Relaxed point defects in TaSbO4 (Pnna)

Each is one defect in a periodic cell, named by the atoms that it adds and removes. Nearby atoms may have rearranged, and its site needn't be the most stable one. Unless it was free, the lattice is the bulk crystal's, which may come from another functional.

One interstitial Sb atom (O64Sb17Ta16, charge +5), loosely relaxed in r2SCAN:
97
Lattice="11.1187 0 0 5.5593 0 -9.9398 0 11.8865 0" pbc="T T T"
O 15.787 2.371 -9.798
O 14.775 9.465 -9.824
O 10.056 2.764 -9.608
O 9.399 9.078 -9.614
O 5.984 4.8 -9.525
O 13.467 7.049 -9.533
O 11.61 4.744 -9.407
O 7.842 7.107 -9.408
Sb 15.279 5.925 -8.968
Ta 6.196 2.92 -8.791
Ta 13.26 8.938 -8.79
Ta 12.048 2.882 -8.678
Sb 9.547 4.541 -8.72
Sb 9.916 7.302 -8.717
Ta 7.412 8.967 -8.674
Sb 15.305 11.864 -8.463
Sb 9.739 11.862 -8.375
O 6.062 1.087 -7.928
O 11.601 1.132 -7.856
O 7.881 10.716 -7.858
O 13.42 10.763 -7.928
O 7.947 3.714 -7.808
O 11.514 8.126 -7.796
O 13.355 3.583 -7.587
O 6.124 8.261 -7.56
O 5.032 3.53 -7.279
O 10.516 3.659 -7.255
O 8.947 8.189 -7.256
O 14.434 8.315 -7.288
O 8.813 1.115 -7.014
O 14.402 1.107 -7.042
O 5.08 10.734 -7.041
O 10.655 10.722 -7.017
Sb 12.621 0.036 -6.467
Sb 6.88 11.839 -6.471
Ta 3.58 2.975 -6.18
Ta 4.76 8.882 -6.183
Ta 8.957 2.884 -6.082
Ta 10.496 8.973 -6.084
Sb 6.895 5.944 -5.921
Sb 12.54 5.911 -5.92
O 3.238 4.774 -5.357
O 8.751 4.791 -5.41
O 10.694 7.056 -5.396
O 5.091 7.076 -5.344
O 12.994 2.333 -5.195
O 7.338 2.436 -5.216
O 12.098 9.398 -5.178
O 6.439 9.497 -5.146
O 9.238 9.546 -4.852
O 4.635 2.308 -4.772
O 10.204 2.327 -4.833
O 3.687 9.557 -4.792
O 11.55 4.767 -4.583
O 7.902 7.074 -4.581
O 5.979 4.815 -4.507
O 13.474 7.03 -4.507
Sb 9.718 5.922 -4.031
Sb 4.156 5.926 -3.941
Ta 11.847 2.923 -3.813
Ta 7.626 8.922 -3.807
Ta 6.207 2.984 -3.675
Ta 2.144 8.872 -3.674
Sb 4.182 11.873 -3.526
Sb 9.73 11.864 -3.516
O 6.088 1.096 -2.959
O 11.608 1.093 -2.974
O 7.88 10.748 -2.951
O 2.276 10.743 -2.936
O 2.11 3.573 -2.653
O 7.668 3.522 -2.589
O 6.299 8.274 -2.584
O 9.063 8.28 -2.481
O 11.859 8.31 -2.522
O 10.46 3.543 -2.435
O 4.881 3.553 -2.367
O 3.521 8.276 -2.416
O 3.343 1.077 -2.056
O 8.852 1.099 -2.07
O 10.63 10.738 -2.09
O 5.02 10.765 -2.071
Sb 7.056 0.054 -1.529
Sb 1.295 11.801 -1.532
Ta 3.37 2.878 -1.391
Ta 4.979 8.971 -1.388
Ta 9.083 3.001 -1.326
Ta 10.391 8.847 -1.328
Sb 6.919 5.873 -0.929
Sb 1.409 5.982 -0.925
O 3.108 4.777 -0.514
O 5.232 7.069 -0.512
O 8.786 4.761 -0.408
O 10.675 7.087 -0.395
O 1.867 2.349 -0.188
O 7.448 2.265 -0.187
O 6.453 9.526 -0.153
O 0.871 9.609 -0.153

One interstitial Sb atom (O64Sb17Ta16, charge +3), loosely relaxed in r2SCAN:
97
Lattice="11.1187 0 0 5.5593 0 -9.9398 0 11.8865 0" pbc="T T T"
O 15.73 2.372 -9.864
O 6.186 9.513 -9.85
O 11.853 9.629 -9.896
O 10.224 2.286 -9.778
O 7.596 7.113 -9.718
O 11.694 4.805 -9.556
O 13.366 7.089 -9.553
O 6.228 4.819 -9.402
Sb 15.073 6.057 -8.996
Ta 6.136 2.815 -8.832
Ta 11.811 3.066 -8.754
Ta 7.574 8.96 -8.744
Ta 13.237 9.074 -8.729
Sb 8.059 5.292 -8.629
Sb 9.914 0.079 -8.428
Sb 15.311 11.839 -8.431
Sb 10.64 6.738 -8.243
O 6.061 1.039 -7.928
O 7.893 10.679 -7.86
O 11.636 1.14 -7.822
O 13.495 10.769 -7.835
O 7.675 3.476 -7.71
O 9.304 8.176 -7.666
O 14.767 8.262 -7.637
O 13.181 3.576 -7.499
O 11.881 8.246 -7.517
O 4.873 3.471 -7.363
O 10.374 3.573 -7.396
O 6.468 8.21 -7.305
O 8.828 1.087 -7.045
O 14.414 1.101 -7.017
O 5.103 10.699 -7.048
O 10.665 10.749 -6.994
Sb 7.06 0.001 -6.495
Sb 12.645 0.232 -6.342
Ta 4.879 8.897 -6.282
Ta 3.476 2.998 -6.217
Ta 9.059 2.954 -6.181
Ta 10.395 9.059 -6.117
Sb 12.553 5.889 -5.856
Sb 6.73 6.001 -5.883
O 8.701 4.787 -5.451
O 10.583 7.051 -5.475
O 3.183 4.763 -5.297
O 4.988 7.032 -5.341
O 12.911 2.208 -5.221
O 7.353 2.393 -5.219
O 3.452 9.403 -5.069
O 8.939 9.516 -5.105
O 11.801 9.376 -4.855
O 6.204 9.477 -4.897
O 4.576 2.299 -4.788
O 10.173 2.259 -4.838
O 11.514 4.747 -4.611
O 7.788 7.056 -4.558
O 5.894 4.809 -4.501
O 13.378 6.978 -4.388
Sb 9.598 5.976 -4.096
Sb 4.088 5.93 -3.861
Ta 6.203 2.96 -3.8
Ta 11.835 2.974 -3.746
Ta 2.184 8.949 -3.706
Ta 7.563 8.963 -3.683
Sb 4.29 0.051 -3.506
Sb 9.829 0.102 -3.514
O 6.063 1.097 -2.958
O 11.63 1.091 -2.93
O 2.342 10.718 -2.917
O 7.877 10.746 -2.915
O 2.133 3.464 -2.675
O 9.228 8.323 -2.688
O 7.604 3.553 -2.632
O 3.676 8.259 -2.572
O 10.411 3.51 -2.466
O 4.857 3.536 -2.403
O 12.029 8.197 -2.259
O 6.432 8.265 -2.334
O 3.301 1.067 -2.078
O 8.829 1.126 -2.105
O 5.135 10.764 -2.078
O 10.679 10.754 -2.128
Sb 1.541 0.085 -1.496
Sb 7.045 0.055 -1.515
Ta 10.364 9.038 -1.351
Ta 8.955 3.058 -1.32
Sb 1.069 6.32 -1.336
Ta 3.506 2.979 -1.215
Ta 4.863 9.003 -1.238
Sb 6.814 6.006 -1.047
O 8.793 4.86 -0.525
O 10.486 7.071 -0.51
O 3.193 4.687 -0.418
O 5.179 7.202 -0.264
O 1.816 2.243 -0.25
O 7.443 2.369 -0.152
O 3.462 9.486 -0.062
O 9.02 9.561 -0.113

One interstitial Sb atom (O64Sb17Ta16, charge +4, atomic moments summing to 0.8 μB), loosely relaxed in r2SCAN:
97
Lattice="11.1187 0 0 5.5593 0 -9.9398 0 11.8865 0" pbc="T T T"
O 15.723 2.393 -9.867
O 11.835 9.635 -9.891
O 10.233 2.305 -9.769
O 6.177 9.495 -9.836
O 7.609 7.075 -9.666
O 13.389 7.121 -9.604
O 6.22 4.813 -9.412
O 11.683 4.921 -9.404
Sb 15.061 6.074 -9.006
Ta 6.121 2.789 -8.839
Ta 11.803 3.079 -8.716
Ta 7.572 8.975 -8.727
Ta 13.227 9.067 -8.749
Sb 8.016 5.279 -8.637
Sb 9.923 0.085 -8.427
Sb 15.295 11.817 -8.426
Sb 10.571 6.72 -8.284
O 6.068 1.035 -7.929
O 7.899 10.682 -7.853
O 11.639 1.154 -7.813
O 13.49 10.753 -7.827
O 7.684 3.526 -7.707
O 9.282 8.171 -7.664
O 11.85 8.138 -7.576
O 14.759 8.255 -7.645
O 13.182 3.563 -7.476
O 4.888 3.459 -7.351
O 10.367 3.591 -7.375
O 6.477 8.186 -7.294
O 5.114 10.688 -7.057
O 8.833 1.094 -7.044
O 14.415 1.089 -7.006
O 10.679 10.725 -7.016
Sb 7.063 0.005 -6.488
Sb 12.643 0.228 -6.33
Ta 4.876 8.893 -6.292
Ta 9.058 2.947 -6.16
Ta 3.488 2.986 -6.214
Ta 10.388 9.045 -6.125
Sb 12.546 5.866 -5.871
Sb 6.772 6.023 -5.889
O 10.571 7.021 -5.519
O 8.682 4.793 -5.444
O 5.01 7.011 -5.388
O 3.176 4.758 -5.313
O 12.916 2.2 -5.201
O 7.345 2.382 -5.237
O 3.462 9.39 -5.074
O 8.949 9.51 -5.1
O 11.811 9.336 -4.883
O 6.206 9.459 -4.895
O 4.57 2.294 -4.77
O 10.172 2.271 -4.817
O 11.514 4.743 -4.607
O 5.904 4.8 -4.559
O 7.795 7.06 -4.552
O 13.383 6.969 -4.42
Sb 9.612 5.971 -4.097
Sb 4.096 5.929 -3.897
Ta 6.204 2.966 -3.81
Ta 11.851 2.974 -3.73
Ta 2.189 8.941 -3.713
Ta 7.561 8.97 -3.673
Sb 4.295 0.065 -3.519
Sb 9.83 0.112 -3.497
O 6.07 1.103 -2.965
O 11.63 1.1 -2.911
O 2.338 10.716 -2.936
O 7.874 10.75 -2.904
O 2.144 3.486 -2.658
O 7.623 3.564 -2.67
O 9.232 8.325 -2.687
O 3.681 8.252 -2.586
O 10.422 3.532 -2.454
O 4.875 3.549 -2.395
O 12.04 8.193 -2.253
O 6.438 8.256 -2.318
O 3.309 1.076 -2.081
O 8.825 1.139 -2.089
O 5.13 10.77 -2.082
O 10.686 10.754 -2.121
Sb 1.553 0.071 -1.501
Sb 7.04 0.068 -1.515
Ta 10.365 9.036 -1.352
Ta 8.949 3.082 -1.338
Sb 1.076 6.315 -1.334
Ta 4.857 9.014 -1.253
Ta 3.517 2.979 -1.212
Sb 6.801 6.006 -1.03
O 8.766 4.882 -0.54
O 10.501 7.069 -0.514
O 3.224 4.69 -0.377
O 5.163 7.205 -0.261
O 1.831 2.252 -0.234
O 7.414 2.455 -0.159
O 3.444 9.461 -0.073
O 9.011 9.566 -0.116

One interstitial Sb atom (O64Sb17Ta16, charge +2, atomic moments summing to 0.7 μB), loosely relaxed in r2SCAN:
97
Lattice="11.1187 0 0 5.5593 0 -9.9398 0 11.8865 0" pbc="T T T"
O 11.864 9.6 -9.887
O 15.691 2.321 -9.845
O 7.599 7.122 -9.758
O 6.2 9.504 -9.836
O 10.184 2.288 -9.749
O 11.664 4.806 -9.572
O 6.106 4.789 -9.47
O 13.397 7.08 -9.548
Sb 15.127 6.016 -9.003
Ta 6.127 2.857 -8.846
Ta 11.807 3.049 -8.754
Ta 7.594 8.955 -8.735
Ta 13.224 9.031 -8.689
Sb 8.015 5.388 -8.585
Sb 9.908 0.082 -8.428
Sb 15.331 11.851 -8.448
Sb 10.59 6.537 -8.319
O 6.056 1.045 -7.935
O 7.896 10.678 -7.857
O 13.505 10.783 -7.851
O 11.636 1.137 -7.834
O 7.676 3.462 -7.752
O 9.349 8.159 -7.689
O 14.822 8.282 -7.651
O 13.179 3.57 -7.518
O 4.865 3.471 -7.362
O 10.382 3.588 -7.39
O 11.984 8.338 -7.401
O 6.495 8.202 -7.292
O 8.826 1.092 -7.047
O 14.417 1.104 -7.025
O 5.119 10.711 -7.044
O 10.667 10.763 -6.994
Sb 7.039 0.005 -6.504
Sb 12.66 0.179 -6.385
Ta 4.885 8.909 -6.27
Ta 9.047 2.957 -6.195
Ta 14.585 3.007 -6.202
Ta 10.421 9.03 -6.166
Sb 12.523 5.938 -5.878
Sb 6.69 5.997 -5.854
O 8.706 4.8 -5.478
O 10.608 7.046 -5.451
O 3.195 4.769 -5.297
O 4.963 7.062 -5.298
O 12.912 2.232 -5.22
O 7.34 2.436 -5.22
O 3.446 9.421 -5.082
O 8.959 9.486 -5.129
O 6.222 9.495 -4.902
O 4.573 2.307 -4.783
O 10.161 2.284 -4.842
O 11.787 9.4 -4.832
O 11.515 4.755 -4.617
O 7.798 7.054 -4.56
O 5.878 4.821 -4.428
O 13.363 7.001 -4.383
Sb 9.597 5.965 -4.1
Ta 6.194 2.969 -3.775
Ta 11.838 2.983 -3.761
Sb 4.044 5.947 -3.84
Ta 2.168 8.972 -3.707
Ta 7.593 8.957 -3.704
Sb 4.292 0.041 -3.489
Sb 9.844 0.091 -3.516
O 6.066 1.091 -2.947
O 11.634 1.099 -2.931
O 2.354 10.733 -2.91
O 7.893 10.747 -2.935
O 2.131 3.474 -2.68
O 9.241 8.329 -2.683
O 7.609 3.545 -2.622
O 3.69 8.28 -2.585
O 10.413 3.507 -2.454
O 4.851 3.519 -2.365
O 6.449 8.276 -2.352
O 12.038 8.208 -2.254
O 3.303 1.069 -2.069
O 8.833 1.119 -2.116
O 5.152 10.759 -2.065
O 10.678 10.756 -2.125
Sb 7.049 0.023 -1.52
Sb 1.548 0.114 -1.48
Sb 1.061 6.324 -1.37
Ta 8.971 3.027 -1.315
Ta 10.353 9.052 -1.321
Ta 3.479 2.994 -1.191
Ta 4.88 8.975 -1.231
Sb 6.862 6.009 -1.055
O 8.788 4.835 -0.505
O 10.489 7.068 -0.523
O 3.107 4.669 -0.377
O 1.773 2.214 -0.286
O 5.202 7.164 -0.308
O 7.409 2.366 -0.169
O 3.478 9.481 -0.061
O 9.029 9.582 -0.106

O in place of one Ta atom (O65Sb16Ta15, charge +1), loosely relaxed in r2SCAN:
96
Lattice="11.1187 0 0 5.5593 0 -9.9398 0 11.8865 0" pbc="T T T"
O 9.134 9.429 -9.889
O 14.666 9.438 -9.883
O 11.899 9.363 -9.765
O 11.498 4.708 -9.661
O 6.308 9.309 -9.713
O 7.975 7.037 -9.549
O 13.368 6.88 -9.346
O 5.858 5.323 -8.987
Sb 9.683 5.835 -8.937
Sb 15.176 6.008 -8.88
Ta 11.702 2.898 -8.806
Ta 7.78 8.839 -8.623
Ta 13.252 8.907 -8.604
Sb 15.546 0.116 -8.429
Sb 9.725 11.87 -8.417
O 11.542 1.062 -7.956
O 13.496 10.65 -7.775
O 7.966 10.659 -7.769
O 6.025 1.019 -7.743
O 10.046 3.583 -7.735
O 15.024 7.72 -7.72
O 15.052 4.556 -7.547
O 9.37 8.257 -7.496
O 12.747 3.49 -7.368
O 14.382 1.245 -7.164
O 6.76 7.741 -7.151
O 12.167 8.262 -7.152
O 5.148 10.449 -7.205
O 8.749 1.204 -7.09
O 7.586 4.691 -7.107
O 10.723 10.768 -7.01
Sb 12.58 0.035 -6.534
Sb 7.102 0.09 -6.436
Ta 14.431 3.151 -6.334
Ta 4.978 8.802 -6.27
Ta 8.942 3.201 -6.243
Ta 10.509 8.949 -6.159
Sb 7.017 6.047 -5.881
Sb 12.475 6.038 -5.875
O 5.166 6.848 -5.489
O 10.727 7.125 -5.251
O 7.421 2.407 -5.227
O 4.746 2.547 -5.166
O 3.572 9.255 -5.173
O 13.077 2.414 -5.085
O 10.267 2.575 -5.08
O 3.101 4.767 -5.144
O 8.881 4.883 -5.135
O 6.32 9.335 -4.971
O 9.156 9.558 -4.952
O 11.934 9.623 -4.879
O 6.1 4.844 -4.535
O 11.57 4.89 -4.455
O 7.937 7.103 -4.529
O 13.456 7.055 -4.454
Sb 4.196 5.904 -3.956
Ta 6.175 2.953 -3.876
Ta 11.803 3 -3.784
Sb 9.843 5.974 -3.81
Ta 2.09 8.902 -3.688
Ta 7.714 8.946 -3.694
Sb 4.209 11.79 -3.465
Sb 9.753 11.864 -3.448
O 6.043 1.147 -2.967
O 11.593 1.141 -2.971
O 2.445 10.756 -2.986
O 7.875 10.803 -2.938
O 7.556 3.498 -2.558
O 4.729 3.582 -2.587
O 3.707 8.371 -2.575
O 9.224 8.368 -2.552
O 1.984 3.565 -2.539
O 10.313 3.598 -2.535
O 6.494 8.34 -2.333
O 12.024 8.338 -2.337
O 3.246 1.108 -2.161
O 8.795 1.12 -2.064
O 5.139 10.751 -2.007
O 10.634 10.767 -2.037
Sb 1.477 0.107 -1.532
Sb 6.995 0.087 -1.523
Ta 3.445 3.007 -1.325
Ta 8.966 3.052 -1.332
Ta 4.915 8.871 -1.241
Ta 10.444 8.953 -1.193
Sb 6.894 5.95 -0.968
Sb 1.15 5.909 -0.711
O 5.102 6.982 -0.486
O 10.45 7.077 -0.478
O 1.762 2.071 -0.352
O 8.844 4.764 -0.356
O 3.128 4.653 -0.303
O 10.521 2.103 -0.236
O 4.665 2.211 -0.071
O 7.553 2.354 -0.038
O 0.601 2.896 -0.019

O in place of one Ta atom (O65Sb16Ta15, charge +3, atomic moments summing to 1.7 μB), loosely relaxed in r2SCAN:
96
Lattice="11.1187 0 0 5.5593 0 -9.9398 0 11.8865 0" pbc="T T T"
O 15.196 1.361 -9.891
O 7.282 2.308 -9.913
O 6.446 9.381 -9.761
O 9.284 9.443 -9.778
O 11.481 4.739 -9.658
O 14.975 10.097 -9.712
O 7.993 7.068 -9.592
O 13.473 6.912 -9.406
O 5.883 5.178 -9.248
O 6.717 2.846 -8.964
Sb 9.719 5.885 -9.006
Sb 15.247 5.946 -8.907
Ta 11.645 2.934 -8.784
Ta 13.395 8.895 -8.674
Ta 7.851 8.822 -8.618
Sb 15.254 11.814 -8.518
Sb 9.708 0.017 -8.399
O 5.932 0.609 -8.239
O 13.486 10.866 -7.955
O 11.467 1.126 -7.884
O 15.086 7.749 -7.797
O 10.056 3.609 -7.691
O 7.971 10.599 -7.686
O 12.881 3.46 -7.492
O 15.195 4.602 -7.475
O 9.415 8.23 -7.456
O 12.252 8.487 -7.304
O 8.591 1.249 -7.169
O 14.396 1.187 -7.162
O 6.785 7.682 -7.176
O 4.94 10.397 -7.24
O 7.474 4.581 -7.075
O 10.695 10.811 -6.978
Sb 6.908 0.053 -6.63
Sb 12.587 0.129 -6.514
Ta 8.9 3.203 -6.256
Ta 14.499 3.173 -6.288
Ta 5.021 8.77 -6.258
Ta 10.535 9.005 -6.151
Sb 7.049 6.029 -5.896
Sb 12.516 5.974 -5.798
O 5.194 6.844 -5.487
O 10.793 7.148 -5.269
O 7.451 2.4 -5.171
O 4.787 2.58 -5.169
O 8.89 4.952 -5.206
O 13.058 2.479 -5.098
O 3.124 4.771 -5.094
O 3.647 9.185 -5.087
O 6.426 9.41 -5.117
O 10.207 2.614 -5.032
O 9.262 9.522 -4.858
O 12.023 9.617 -4.934
O 7.984 7.14 -4.558
O 6.143 4.874 -4.479
O 11.551 4.875 -4.388
O 13.432 7.035 -4.385
Sb 4.285 5.899 -3.918
Sb 9.835 6.039 -3.86
Ta 6.31 2.982 -3.81
Ta 11.752 2.961 -3.757
Ta 2.135 8.885 -3.716
Ta 7.681 8.949 -3.693
Sb 9.665 11.828 -3.619
Sb 4.209 11.87 -3.438
O 11.588 1.066 -3.145
O 7.799 10.825 -3.068
O 5.947 1.191 -2.919
O 2.41 10.756 -2.944
O 4.792 3.69 -2.587
O 6.327 8.308 -2.555
O 7.614 3.491 -2.508
O 1.921 3.48 -2.441
O 3.598 8.376 -2.436
O 11.917 8.424 -2.386
O 8.663 1.131 -2.327
O 10.381 3.332 -2.267
O 9.045 8.521 -2.282
O 3.195 1.176 -2.158
O 10.656 10.806 -2.154
O 5.123 10.768 -2.001
Sb 1.357 0.021 -1.674
Sb 6.979 0.064 -1.556
Ta 3.533 3.06 -1.409
Ta 8.949 2.779 -1.173
Ta 4.938 8.865 -1.236
Ta 10.526 9.013 -1.183
Sb 7.011 5.857 -0.967
Sb 1.244 5.959 -0.846
O 5.165 7.012 -0.481
O 3.129 4.736 -0.419
O 10.479 7.19 -0.407
O 8.774 4.657 -0.271
O 7.21 2.306 -0.233
O 6.628 9.293 -0.058
O 4.506 2.253 -0.003

O in place of one Ta atom (O65Sb16Ta15, charge -1), loosely relaxed in r2SCAN:
96
Lattice="11.1187 0 0 5.5593 0 -9.9398 0 11.8865 0" pbc="T T T"
O 13.168 2.386 -9.922
O 6.166 2.945 -9.927
O 12.006 9.361 -9.885
O 9.273 9.558 -9.879
O 14.77 9.467 -9.81
O 11.525 4.742 -9.612
O 7.993 7.112 -9.614
O 13.406 6.898 -9.373
Sb 9.743 5.865 -8.98
O 5.938 5.407 -8.899
Ta 11.724 2.878 -8.765
Sb 15.217 6.046 -8.831
Ta 7.719 8.899 -8.714
Ta 13.281 8.91 -8.631
Sb 9.683 11.826 -8.472
Sb 15.532 0.169 -8.407
O 11.565 1.045 -7.968
O 7.945 10.72 -7.856
O 6.048 1.056 -7.764
O 13.469 10.651 -7.773
O 10.141 3.539 -7.651
O 14.929 7.733 -7.674
O 15.093 4.572 -7.532
O 6.458 8.308 -7.466
O 9.261 8.285 -7.519
O 12.781 3.501 -7.325
O 12.091 8.284 -7.253
O 8.769 1.101 -7.063
O 14.396 1.282 -7.145
O 10.7 10.753 -7.058
O 7.442 3.844 -6.986
O 5.096 10.654 -7.045
Sb 6.949 11.837 -6.453
Sb 12.506 11.861 -6.531
Ta 8.956 2.94 -6.3
Ta 14.47 3.139 -6.31
Ta 4.966 8.81 -6.199
Ta 10.467 8.898 -6.206
Sb 7.156 5.646 -6.091
Sb 12.532 5.979 -5.863
O 5.026 7.029 -5.397
O 8.905 4.812 -5.269
O 10.702 7.103 -5.314
O 4.836 2.553 -5.194
O 3.125 4.801 -5.141
O 3.515 9.401 -5.116
O 10.345 2.413 -4.997
O 13.174 2.427 -5.017
O 6.33 9.396 -4.981
O 9.147 9.523 -4.975
O 7.599 2.226 -4.896
O 11.899 9.632 -4.936
O 6.093 4.811 -4.554
O 11.567 4.849 -4.509
O 7.988 7.043 -4.437
O 13.428 7.076 -4.448
Sb 4.243 5.959 -3.957
Sb 9.764 5.977 -3.895
Ta 6.224 2.933 -3.845
Ta 11.784 2.975 -3.801
Ta 7.72 8.819 -3.734
Ta 13.187 8.933 -3.739
Sb 9.707 0.005 -3.484
Sb 4.158 11.821 -3.449
O 11.598 1.137 -2.951
O 7.888 10.794 -2.963
O 5.975 1.141 -2.909
O 2.39 10.771 -2.94
O 4.717 3.557 -2.568
O 1.963 3.571 -2.491
O 7.52 3.581 -2.459
O 10.314 3.595 -2.525
O 3.639 8.377 -2.536
O 9.188 8.399 -2.49
O 6.44 8.296 -2.403
O 11.953 8.316 -2.425
O 3.234 1.101 -2.088
O 8.777 1.154 -2.084
O 5.151 10.734 -2.067
O 10.614 10.804 -2.059
Sb 6.988 0.023 -1.561
Sb 1.418 0.1 -1.496
Ta 3.424 3.016 -1.327
Ta 8.976 3.062 -1.315
Ta 4.903 8.881 -1.261
Ta 10.475 8.994 -1.217
Sb 6.952 5.931 -0.962
Sb 1.16 5.92 -0.697
O 5.128 6.989 -0.471
O 10.517 7.139 -0.4
O 1.758 2.114 -0.278
O 3.144 4.703 -0.307
O 8.907 4.807 -0.339
O 10.519 2.142 -0.198
O 4.679 2.278 -0.033
O 0.892 9.528 -0.045

O in place of one Ta atom (O65Sb16Ta15, charge -3), loosely relaxed in r2SCAN:
96
Lattice="11.1187 0 0 5.5593 0 -9.9398 0 11.8865 0" pbc="T T T"
O 11.75 9.49 -9.865
O 10.152 2.279 -9.789
O 6.192 9.443 -9.785
O 15.577 2.11 -9.735
O 6.017 4.84 -9.594
O 11.476 4.813 -9.518
O 7.829 7.065 -9.511
O 13.196 7.093 -9.437
Sb 9.626 5.98 -8.973
Sb 15.515 5.527 -8.752
Ta 11.729 3.004 -8.713
Ta 7.631 8.938 -8.707
Ta 13.212 8.923 -8.717
Sb 15.581 0.443 -8.617
Sb 9.794 0.058 -8.41
O 6.956 2.674 -8.246
O 13.359 10.777 -8.003
O 11.563 1.133 -7.856
O 7.917 10.764 -7.885
O 6.069 1.19 -7.616
O 9.283 8.337 -7.628
O 14.834 8.432 -7.637
O 10.189 3.567 -7.479
O 4.492 3.89 -7.528
O 12.951 3.576 -7.407
O 7.308 3.504 -7.323
O 6.535 8.277 -7.262
O 12.051 8.343 -7.264
O 14.384 1.229 -7.178
O 8.851 1.129 -7.002
O 10.683 10.793 -6.995
O 5.268 10.801 -6.93
Sb 12.645 11.874 -6.575
Sb 7.039 11.804 -6.378
Ta 4.893 9.015 -6.293
Ta 14.568 3.039 -6.233
Ta 10.442 8.946 -6.248
Ta 9.066 2.931 -6.081
Sb 12.428 5.944 -5.942
Sb 6.778 6.002 -5.949
O 8.74 4.797 -5.435
O 3.12 4.859 -5.354
O 5.031 7.069 -5.39
O 10.592 7.072 -5.373
O 3.519 9.509 -5.097
O 9.054 9.505 -5.057
O 7.483 2.346 -5.05
O 4.732 2.446 -4.99
O 13.042 2.37 -5.047
O 11.831 9.54 -4.884
O 10.292 2.346 -4.823
O 6.286 9.465 -4.847
O 7.826 7.052 -4.582
O 13.379 7.086 -4.557
O 6.007 4.841 -4.503
O 11.508 4.801 -4.547
Sb 9.587 5.992 -4.01
Sb 4.009 6.071 -3.953
Ta 6.24 3.031 -3.697
Ta 11.883 3.017 -3.692
Ta 7.672 8.937 -3.697
Ta 2.107 9.018 -3.726
Sb 4.296 11.827 -3.59
Sb 9.879 11.882 -3.419
O 6.106 1.098 -2.972
O 2.494 10.803 -3.045
O 11.668 1.125 -2.881
O 7.933 10.737 -2.908
O 9.309 8.216 -2.725
O 3.757 8.263 -2.726
O 2.117 3.685 -2.6
O 7.636 3.532 -2.518
O 4.829 3.475 -2.437
O 10.423 3.494 -2.34
O 6.525 8.264 -2.312
O 12.117 8.401 -2.326
O 3.401 1.093 -2.237
O 8.819 1.094 -2.069
O 5.162 10.718 -2.138
O 10.643 10.709 -2.068
Sb 7.03 0.037 -1.544
Sb 1.684 0.225 -1.446
Ta 4.876 8.927 -1.281
Ta 10.408 8.903 -1.273
Ta 3.416 2.997 -1.172
Ta 9.045 2.972 -1.162
Sb 1.21 6.035 -1.003
Sb 6.907 5.996 -0.905
O 1.897 2.032 -0.569
O 10.634 7.066 -0.575
O 4.994 7.012 -0.507
O 3.196 4.728 -0.325
O 8.773 4.711 -0.255
O 8.955 9.441 -0.202
O 3.442 9.465 -0.157
O 7.338 2.373 -0.127

O in place of one Ta atom (O65Sb16Ta15, charge -5), loosely relaxed in r2SCAN:
96
Lattice="11.1187 0 0 5.5593 0 -9.9398 0 11.8865 0" pbc="T T T"
O 10.126 2.323 -9.82
O 6.212 9.455 -9.769
O 11.73 9.454 -9.799
O 15.527 2.087 -9.745
O 5.987 4.778 -9.671
O 11.478 4.763 -9.599
O 7.812 7.027 -9.479
O 13.175 7.052 -9.422
Sb 9.575 5.91 -8.95
Ta 11.735 2.98 -8.77
Sb 15.54 5.476 -8.744
Ta 7.622 8.917 -8.659
Ta 13.189 8.877 -8.673
Sb 15.603 0.361 -8.641
Sb 9.749 0.043 -8.377
O 7.899 3.011 -8.02
O 11.596 1.086 -7.933
O 13.35 10.697 -7.922
O 6.108 1.075 -7.834
O 7.915 10.712 -7.828
O 13.165 3.496 -7.655
O 7.905 4.388 -7.554
O 9.238 8.283 -7.56
O 14.767 8.326 -7.553
O 4.661 3.873 -7.465
O 10.472 3.586 -7.385
O 6.488 8.257 -7.259
O 14.423 1.157 -7.155
O 12.015 8.251 -7.22
O 5.199 10.722 -6.953
O 10.679 10.742 -7.026
O 8.898 1.034 -6.897
Sb 12.655 0.02 -6.581
Sb 6.952 0.004 -6.447
Ta 14.593 3.028 -6.283
Ta 8.903 3.08 -6.329
Ta 4.865 8.966 -6.267
Ta 10.423 8.95 -6.225
Sb 6.867 5.99 -5.852
Sb 12.353 5.998 -5.944
O 3.114 4.842 -5.407
O 8.74 4.88 -5.277
O 5.014 7.069 -5.335
O 10.588 7.086 -5.317
O 12.968 2.427 -5.181
O 7.357 2.521 -5.218
O 4.681 2.385 -4.976
O 3.515 9.521 -5.049
O 9.051 9.496 -5.013
O 10.183 2.443 -4.893
O 11.821 9.552 -4.883
O 6.266 9.447 -4.823
O 13.354 7.098 -4.582
O 5.927 4.858 -4.465
O 11.491 4.864 -4.498
O 7.827 7.064 -4.437
Sb 4.005 5.981 -3.991
Sb 9.648 5.979 -3.898
Ta 11.74 2.964 -3.823
Ta 6.206 3.005 -3.707
Ta 2.094 8.997 -3.723
Ta 7.648 8.952 -3.662
Sb 4.266 11.785 -3.559
Sb 9.834 11.836 -3.447
O 6.12 1.094 -2.974
O 2.45 10.801 -3.044
O 11.64 1.099 -2.944
O 7.923 10.762 -2.899
O 3.701 8.285 -2.661
O 7.615 3.518 -2.565
O 2.03 3.592 -2.646
O 9.276 8.268 -2.643
O 4.773 3.467 -2.476
O 10.389 3.486 -2.361
O 6.507 8.29 -2.261
O 12.074 8.411 -2.33
O 3.372 1.075 -2.226
O 8.82 1.088 -2.104
O 5.113 10.71 -2.094
O 10.604 10.718 -2.038
Sb 7.065 0.125 -1.497
Sb 1.625 0.217 -1.455
Ta 3.323 2.988 -1.217
Ta 9.03 2.965 -1.166
Ta 4.854 8.921 -1.247
Ta 10.407 8.897 -1.225
Sb 1.226 6.005 -1.018
Sb 6.852 6.023 -0.924
O 1.847 2.004 -0.557
O 4.982 6.997 -0.516
O 10.65 7.06 -0.54
O 3.166 4.768 -0.411
O 7.285 2.254 -0.279
O 8.769 4.682 -0.248
O 3.443 9.449 -0.084
O 8.969 9.404 -0.103
